Relaxed structures: Si0.8125Ge0.1875/Si0.9375Sn0.0625 on Si(001)

Each layer is strained to the substrate's lattice, and an alloy is one quasirandom cell.

A superlattice of the two layers (Ge9Si85Sn2), relaxed in r2SCAN:
96
Lattice="7.682 0 0 0 7.682 0 0 0 33.13" pbc="T T T"
Si 3.862 3.848 0.639
Si 3.818 7.679 0.65
Si 7.663 3.86 0.666
Si 0.026 7.667 0.678
Si 5.755 3.871 2.028
Ge 5.755 7.653 2.037
Ge 1.929 3.847 2.051
Si 1.93 7.677 2.057
Si 1.926 1.899 3.441
Ge 5.758 1.949 3.442
Si 5.753 5.736 3.442
Si 1.931 5.784 3.45
Si 0.026 1.921 4.818
Si 3.818 1.921 4.835
Si 3.847 5.76 4.816
Si 7.678 5.76 4.792
Si 0.004 3.848 6.165
Si 3.839 3.846 6.189
Si 3.847 7.676 6.187
Si 7.678 7.675 6.164
Si 5.772 0 7.547
Si 5.772 3.84 7.547
Si 1.912 3.869 7.529
Si 1.912 7.655 7.529
Ge 1.894 1.925 8.909
Si 5.788 1.917 8.912
Si 1.895 5.757 8.907
Si 5.787 5.765 8.909
Ge 3.867 1.921 10.327
Si 7.658 1.921 10.323
Si 0.004 5.761 10.295
Ge 3.836 5.761 10.296
Si 7.659 3.849 11.672
Si 3.864 3.85 11.718
Si 0.024 7.675 11.667
Si 3.815 7.673 11.713
Si 1.909 0 13.082
Ge 1.91 3.839 13.087
Si 5.772 3.87 13.071
Ge 5.771 7.649 13.06
Si 1.912 1.893 14.48
Ge 5.767 1.939 14.472
Si 5.77 5.742 14.477
Si 1.911 5.786 14.475
Si 3.842 5.766 15.823
Si 7.679 5.765 15.846
Si 0.019 1.913 15.868
Si 3.82 1.913 15.852
Si 3.842 3.849 17.187
Si 7.679 3.845 17.207
Si 3.842 7.671 17.211
Si 7.679 7.675 17.23
Si 1.927 3.85 18.536
Si 5.752 3.845 18.573
Si 1.927 7.669 18.585
Si 5.753 7.675 18.59
Si 1.935 1.949 19.897
Si 5.744 1.924 19.941
Si 1.922 5.729 19.931
Si 5.756 5.756 19.964
Si 0.02 1.944 21.246
Si 3.817 1.943 21.31
Si 0.017 5.734 21.31
Si 3.819 5.735 21.32
Si 0.108 0.031 22.571
Si 3.723 0.001 22.624
Si 0.002 3.803 22.684
Si 3.838 3.836 22.733
Si 1.89 0.029 24.067
Sn 5.779 0.026 24.086
Si 1.897 3.818 24.078
Si 5.785 3.805 24.088
Si 1.804 5.764 25.382
Si 1.915 1.927 25.499
Si 5.888 5.636 25.5
Si 5.759 2.037 25.617
Si 0.023 1.945 26.92
Si 3.813 1.951 26.931
Si 0.036 5.738 26.912
Sn 3.815 5.745 26.915
Si 0.006 0.004 28.267
Si 0.035 3.839 28.315
Si 3.84 0.122 28.377
Si 3.815 3.73 28.428
Si 1.898 0.028 29.692
Si 5.789 0.025 29.679
Si 1.897 3.818 29.744
Si 5.79 3.822 29.697
Si 1.919 5.772 31.045
Si 5.766 5.772 31.035
Si 1.889 1.914 31.103
Si 5.797 1.915 31.081
Si 3.847 1.917 32.418
Si 0.003 5.77 32.413
Si 3.841 5.769 32.404
Si 7.679 1.916 32.481
